Relaxed structures from a DFT study of the gas-phase oxidative addition Ru(Me-amd)2(CO) + HCl → RuH(Me-amd)2Cl(CO); Me-amd: N,N'-dimethylacetamidinate

They can include metastable forms and fragments. Learned potentials proposed many of the starting structures.

A free molecule (9 C, 1 Cl, 19 H, 4 N, 1 O and 1 Ru atoms, singlet), relaxed in ωB97X-D3(BJ):
35
pbc="F F F"
Ru -0.558 0.237 -0.356
C 1.091 2.984 -0.475
H 1.561 2.761 0.499
H 0.234 3.653 -0.302
H 1.819 3.526 -1.1
N 0.633 1.777 -1.117
C 1.405 0.939 -1.789
C 2.805 1.212 -2.244
H 3.063 0.609 -3.124
H 2.946 2.274 -2.486
H 3.493 0.947 -1.425
N 0.766 -0.214 -1.906
C 1.376 -1.468 -2.273
H 1.929 -1.911 -1.426
H 2.07 -1.351 -3.121
H 0.593 -2.177 -2.582
C -1.479 1.392 2.49
H -2.066 1.119 3.382
H -1.863 2.354 2.117
H -0.425 1.53 2.791
N -1.593 0.397 1.453
C -1.578 -0.91 1.654
C -1.719 -1.592 2.98
H -0.721 -1.661 3.443
H -2.12 -2.607 2.864
H -2.377 -1.024 3.653
N -1.32 -1.507 0.502
C -0.899 -2.878 0.351
H 0.17 -3.001 0.601
H -1.489 -3.557 0.99
H -1.049 -3.192 -0.692
C -1.899 0.062 -1.613
O -2.713 -0.09 -2.4
Cl 1.346 -0.135 1.093
H -1.432 1.504 -0.431

The reactants' complex (9 C, 1 Cl, 19 H, 4 N, 1 O and 1 Ru atoms, singlet), relaxed in ωB97X-D3(BJ):
35
pbc="F F F"
Ru 0.714 0.731 -0.783
C -0.266 0.169 2.383
H -1.039 -0.623 2.303
H 0.226 0.051 3.366
H -0.792 1.135 2.395
N 0.665 0.156 1.285
C 1.52 -0.843 1.071
C 1.779 -1.938 2.072
H 0.891 -2.586 2.148
H 1.961 -1.509 3.069
H 2.637 -2.562 1.794
N 2.042 -0.755 -0.139
C 2.925 -1.701 -0.765
H 3.544 -2.256 -0.04
H 3.609 -1.17 -1.446
H 2.369 -2.439 -1.373
C -1.626 3.071 -0.535
H -1.33 3.408 0.476
H -2.725 3.131 -0.6
H -1.21 3.796 -1.255
N -1.12 1.755 -0.812
C -1.802 0.628 -0.837
C -3.277 0.455 -0.593
H -3.447 0.105 0.438
H -3.694 -0.297 -1.277
H -3.825 1.395 -0.732
N -0.965 -0.38 -1.069
C -1.24 -1.771 -0.842
H -0.535 -2.381 -1.427
H -2.262 -2.048 -1.156
H -1.123 -2.058 0.222
C 1.056 0.885 -2.575
O 1.291 0.947 -3.706
Cl 2.396 2.396 -0.011
H 2.655 3.103 -1.05

The products' complex (9 C, 1 Cl, 19 H, 4 N, 1 O and 1 Ru atoms, singlet), relaxed in ωB97X-D3(BJ):
35
pbc="F F F"
Ru 0.273 -0.649 -0.897
C 0.871 1.736 1.203
H 1.04 1.909 2.279
H 1.749 2.105 0.645
H 0 2.341 0.905
N 0.608 0.349 0.915
C 1.31 -0.666 1.403
C 2.306 -0.577 2.519
H 2.039 0.217 3.229
H 3.292 -0.34 2.086
H 2.385 -1.528 3.061
N 1.057 -1.753 0.688
C 1.893 -2.93 0.682
H 2.785 -2.778 0.049
H 1.323 -3.781 0.28
H 2.223 -3.2 1.698
C -0.234 2.156 -2.476
H -0.352 3.086 -1.893
H -0.79 2.265 -3.425
H 0.832 2.044 -2.716
N -0.654 0.988 -1.742
C -1.748 0.849 -1.019
C -2.812 1.889 -0.826
H -2.64 2.433 0.117
H -3.807 1.425 -0.771
H -2.805 2.614 -1.65
N -1.722 -0.347 -0.442
C -2.486 -0.738 0.715
H -2.607 -1.832 0.723
H -3.492 -0.285 0.707
H -1.976 -0.445 1.65
C -0.26 -2.195 -1.718
O -0.624 -3.195 -2.155
Cl 2.566 -0.174 -1.384
H 0.456 -0.992 -2.441
